Relaxed structures: Im-3m Li(100) on Fm-3m Al(100)

13 cells of Li(100) on 20 of Al(100), with [032] along [01-3]; the film is strained by +0.4% and +0.4% in the plane and −0.6% along its normal. The learned potential PET-MAD placed the film on the substrate, for up to three pairs of terminations. DFT then relaxed up to 6 Å on each side of the interface, with the rest of the substrate held and the rest of the film rigid, and the same atoms of each slab alone.

The interface (Al120Li91), relaxed in r2SCAN+rVV10:
211
Lattice="5.6254 11.2508 0 -11.2508 5.6254 0 0 0 35.84" pbc="T T F"
Al -1.409 1.403 6.895
Al -7.034 4.216 6.895
Al -4.221 4.216 6.895
Al -1.409 4.216 6.895
Al 1.404 4.216 6.895
Al -9.847 7.028 6.895
Al -7.034 7.028 6.895
Al -4.221 7.028 6.895
Al -1.409 7.028 6.895
Al 1.404 7.028 6.895
Al -7.034 9.841 6.895
Al -4.221 9.841 6.895
Al -1.409 9.841 6.895
Al 1.404 9.841 6.895
Al 4.217 9.841 6.895
Al -7.034 12.654 6.895
Al -4.221 12.654 6.895
Al -1.409 12.654 6.895
Al 1.404 12.654 6.895
Al -4.221 15.466 6.895
Al -2.815 2.811 8.924
Al -0.002 2.811 8.924
Al -8.441 5.624 8.924
Al -5.628 5.624 8.924
Al -2.815 5.624 8.924
Al -0.002 5.624 8.924
Al 2.81 5.624 8.924
Al -8.441 8.436 8.924
Al -5.628 8.436 8.924
Al -2.815 8.436 8.924
Al -0.002 8.436 8.924
Al 2.81 8.436 8.924
Al -5.628 11.249 8.924
Al -2.815 11.249 8.924
Al -0.002 11.249 8.924
Al 2.81 11.249 8.924
Al 5.623 11.249 8.924
Al -5.628 14.062 8.924
Al -2.815 14.062 8.924
Al -0.002 14.062 8.924
Al -1.407 1.406 10.938
Al -7.032 4.219 10.938
Al -4.219 4.219 10.938
Al -1.407 4.219 10.938
Al 1.406 4.219 10.938
Al -9.845 7.031 10.938
Al -7.032 7.032 10.938
Al -4.219 7.031 10.938
Al -1.407 7.032 10.938
Al 1.406 7.031 10.938
Al -7.032 9.844 10.938
Al -4.219 9.844 10.938
Al -1.407 9.844 10.938
Al 1.406 9.844 10.938
Al 4.219 9.844 10.938
Al -7.032 12.657 10.938
Al -4.219 12.657 10.938
Al -1.407 12.657 10.938
Al 1.406 12.657 10.938
Al -4.219 15.47 10.938
Al 0.001 0.002 12.936
Al -5.626 2.814 12.935
Al -2.814 2.814 12.935
Al 0.002 2.815 12.938
Al -8.44 5.628 12.936
Al -5.628 5.628 12.935
Al -2.812 5.627 12.935
Al 0.002 5.627 12.937
Al 2.811 5.625 12.937
Al -8.437 8.441 12.937
Al -5.626 8.44 12.936
Al -2.812 8.44 12.936
Al 0.003 8.438 12.938
Al 2.815 8.439 12.936
Al -2.812 11.249 12.935
Al -0.001 11.249 12.938
Al -5.626 11.251 12.936
Al 2.812 11.253 12.937
Al -5.623 14.065 12.935
Al -2.811 14.063 12.935
Al -1.407 1.408 14.929
Al -7.034 4.222 14.928
Al -4.224 4.224 14.928
Al -1.406 4.221 14.931
Al 1.406 4.222 14.941
Al -9.844 7.039 14.936
Al -7.037 7.038 14.936
Al -4.222 7.034 14.931
Al -1.405 7.033 14.933
Al 1.409 7.032 14.938
Al -7.037 9.846 14.937
Al -4.219 9.844 14.935
Al -1.403 9.843 14.935
Al 1.409 9.847 14.934
Al 4.22 9.847 14.93
Al -7.032 12.659 14.929
Al -4.215 12.656 14.931
Al -1.405 12.655 14.931
Al 1.401 12.658 14.929
Al -4.217 15.473 14.93
Al 0.001 0.013 16.914
Al -2.827 2.813 16.903
Al -0.012 2.82 16.925
Al -8.438 5.635 16.919
Al -5.639 5.628 16.919
Al -2.82 5.624 16.912
Al -0.002 5.629 16.923
Al 2.815 5.635 16.934
Al -5.634 8.434 16.922
Al -2.808 8.428 16.917
Al 0.012 8.445 16.923
Al 2.82 8.448 16.922
Al -8.451 8.451 16.939
Al -2.796 11.241 16.921
Al 0.009 11.247 16.933
Al -5.629 11.252 16.906
Al 2.81 11.259 16.918
Al -5.619 14.064 16.908
Al -2.799 14.065 16.91
Al -0.012 14.065 16.922
Li -4.237 4.241 18.916
Li -1.405 7.028 18.944
Li 1.426 7.061 18.945
Li -4.229 9.823 18.885
Li 4.248 9.855 18.898
Li -4.197 12.639 18.868
Li -4.186 15.477 18.893
Li -1.454 1.424 18.96
Li -7.04 4.211 19.047
Li -1.456 4.186 18.958
Li 1.359 4.234 18.987
Li -9.877 7.044 19.001
Li -7.061 7.045 18.957
Li -4.209 6.993 18.987
Li -1.375 9.798 18.981
Li -7.013 9.89 18.98
Li -7.018 12.686 19.021
Li -1.387 12.651 19.004
Li 1.371 12.684 18.979
Li 1.471 9.893 19.055
Li -3.096 11.139 21.095
Li -5.069 14.02 21.139
Li -0.255 5.705 21.247
Li 5.389 11.135 21.184
Li -8.357 8.531 21.328
Li -5.422 8.54 21.258
Li 2.586 5.72 21.404
Li -2.641 8.282 21.434
Li -4.966 3.104 21.529
Li -2.938 5.28 21.476
Li -8.823 5.501 21.538
Li -5.975 5.828 21.463
Li 0.534 8.303 21.516
Li 3.397 8.838 21.578
Li -0.265 11.054 21.591
Li -0.248 2.779 21.662
Li -5.798 11.402 21.678
Li 2.603 12.023 21.705
Li -2.223 13.819 21.718
Li -2.54 3.31 23.844
Li -7.3 4.608 23.844
Li 0.489 5.041 23.844
Li -4.271 6.339 23.844
Li -9.031 7.637 23.844
Li -1.242 8.07 23.844
Li -6.002 9.368 23.844
Li 1.787 9.801 23.844
Li -2.973 11.099 23.844
Li 4.816 11.532 23.844
Li -7.733 12.397 23.844
Li 0.056 12.83 23.844
Li -4.704 14.128 23.844
Li -0.162 2.664 25.519
Li -4.922 3.962 25.519
Li -9.682 5.26 25.519
Li -1.893 5.693 25.519
Li -6.653 6.991 25.519
Li 1.136 7.424 25.519
Li -3.624 8.722 25.519
Li 4.165 9.155 25.519
Li -8.384 10.02 25.519
Li -0.595 10.453 25.519
Li -5.355 11.751 25.519
Li 2.434 12.184 25.519
Li -2.326 13.482 25.519
Li -2.543 3.319 27.18
Li -7.303 4.617 27.18
Li 0.486 5.05 27.18
Li -4.274 6.348 27.18
Li -9.034 7.646 27.18
Li -1.245 8.079 27.18
Li -6.005 9.377 27.18
Li 1.784 9.809 27.18
Li -2.976 11.108 27.18
Li 4.813 11.54 27.18
Li -7.735 12.406 27.18
Li 0.054 12.838 27.18
Li -4.706 14.137 27.18
Li -0.167 2.671 29.017
Li -4.926 3.969 29.017
Li -9.687 5.267 29.017
Li -1.897 5.7 29.017
Li -6.657 6.998 29.017
Li 1.132 7.431 29.017
Li -3.628 8.729 29.017
Li 4.161 9.162 29.017
Li -8.388 10.027 29.017
Li -0.599 10.46 29.017
Li -5.359 11.758 29.017
Li 2.43 12.191 29.017
Li -2.33 13.489 29.017

The strained slab of Im-3m Li(100) alone (Li91), relaxed in r2SCAN+rVV10:
91
Lattice="5.6254 11.2508 0 -11.2508 5.6254 0 0 0 24" pbc="T T F"
Li -0.177 2.674 6.826
Li -4.937 3.972 6.826
Li -9.697 5.271 6.826
Li -1.908 5.703 6.826
Li -6.668 7.001 6.826
Li 1.121 7.434 6.826
Li -3.639 8.732 6.826
Li 4.15 9.165 6.826
Li -8.399 10.03 6.826
Li -0.61 10.463 6.826
Li -5.37 11.761 6.826
Li 2.419 12.194 6.826
Li -2.341 13.492 6.826
Li -2.554 3.321 8.663
Li -7.314 4.62 8.663
Li 0.476 5.052 8.663
Li -4.284 6.351 8.663
Li -9.044 7.649 8.663
Li -1.255 8.081 8.663
Li -6.015 9.38 8.663
Li 1.774 9.812 8.663
Li -2.986 11.111 8.663
Li 4.803 11.543 8.663
Li -7.746 12.409 8.663
Li 0.043 12.841 8.663
Li -4.717 14.139 8.663
Li -0.172 2.667 10.326
Li -4.932 3.966 10.326
Li -9.692 5.264 10.326
Li -1.903 5.696 10.326
Li -6.663 6.995 10.326
Li 1.126 7.427 10.326
Li -3.634 8.726 10.326
Li 4.155 9.158 10.326
Li -8.394 10.024 10.326
Li -0.605 10.456 10.326
Li -5.365 11.754 10.326
Li 2.424 12.187 10.326
Li -2.336 13.485 10.326
Li -2.551 3.314 12.001
Li -7.311 4.612 12.001
Li 0.478 5.044 12.001
Li -4.282 6.343 12.001
Li -9.041 7.641 12.001
Li -1.252 8.073 12.001
Li -6.012 9.372 12.001
Li 1.777 9.804 12.001
Li -2.983 11.102 12.001
Li 4.806 11.535 12.001
Li -7.743 12.401 12.001
Li 0.046 12.833 12.001
Li -4.714 14.132 12.001
Li -0.173 2.667 13.676
Li -4.933 3.965 13.676
Li -9.693 5.264 13.676
Li -1.904 5.696 13.676
Li -6.664 6.994 13.676
Li 1.125 7.427 13.676
Li -3.635 8.725 13.676
Li 4.154 9.158 13.676
Li -8.395 10.024 13.676
Li -0.605 10.456 13.676
Li -5.365 11.755 13.676
Li 2.424 12.187 13.676
Li -2.336 13.485 13.676
Li -2.553 3.322 15.337
Li -7.313 4.62 15.337
Li 0.476 5.053 15.337
Li -4.284 6.351 15.337
Li -9.044 7.649 15.337
Li -1.255 8.082 15.337
Li -6.015 9.38 15.337
Li 1.774 9.813 15.337
Li -2.986 11.111 15.337
Li 4.803 11.544 15.337
Li -7.746 12.409 15.337
Li 0.043 12.842 15.337
Li -4.717 14.14 15.337
Li -0.177 2.675 17.174
Li -4.937 3.973 17.174
Li -9.697 5.271 17.174
Li -1.908 5.704 17.174
Li -6.668 7.002 17.174
Li 1.121 7.434 17.174
Li -3.639 8.733 17.174
Li 4.15 9.165 17.174
Li -8.399 10.031 17.174
Li -0.61 10.464 17.174
Li -5.37 11.762 17.174
Li 2.419 12.194 17.174
Li -2.341 13.493 17.174
